Relaxed point defects in LaSm2Co (Pnma)

Each is one defect in a periodic cell, named by the atoms that it adds and removes. Nearby atoms may have rearranged, and its site needn't be the most stable one. Unless it was free, the lattice is the bulk crystal's, which may come from another functional.

One interstitial H atom (Co8HLa8Sm16, net moment 3.1 μB), relaxed in r2SCAN with the lattice free:
33
Lattice="-6.9567 -0.0058 -6.6374 6.9421 -0.0294 -6.6223 0.0237 -9.731 6.6027" pbc="T T T"
Sm -1.082 -0.664 -11.111
Co 0.926 -2.462 -10.275
La -0.5 -2.418 -7.491
Co -2.54 -2.414 -6.364
Co 4.39 -2.418 -6.341
La 0.544 -7.3 -5.822
Sm -4.524 -4.203 -5.518
Sm 2.406 -4.21 -5.497
Sm 2.396 -0.651 -5.484
Sm -4.557 -0.643 -5.509
Sm -1.057 -4.217 -4.489
Sm 5.879 -4.198 -4.49
Sm -1.067 -0.665 -4.48
La -2.917 -7.292 -4.182
La 4.022 -7.301 -4.188
Co 0.946 -2.468 -3.611
H 3.5 -4.856 -3.337
Co -0.882 -7.256 -3.037
La -3.981 -2.397 -2.508
La 2.979 -2.411 -2.487
Sm 1.127 -9.054 -2.201
Sm -5.841 -5.472 -2.202
Sm 1.122 -5.514 -2.185
Sm 4.605 -9.061 -1.191
Sm -2.341 -9.046 -1.181
Sm -2.374 -5.486 -1.172
Sm 4.595 -5.502 -1.178
La -0.503 -2.398 -0.871
Co -4.357 -7.274 -0.326
Co 2.611 -7.294 -0.334
La 0.562 -7.285 0.818
Co -0.888 -7.215 3.559
Sm 1.126 -9.018 4.427
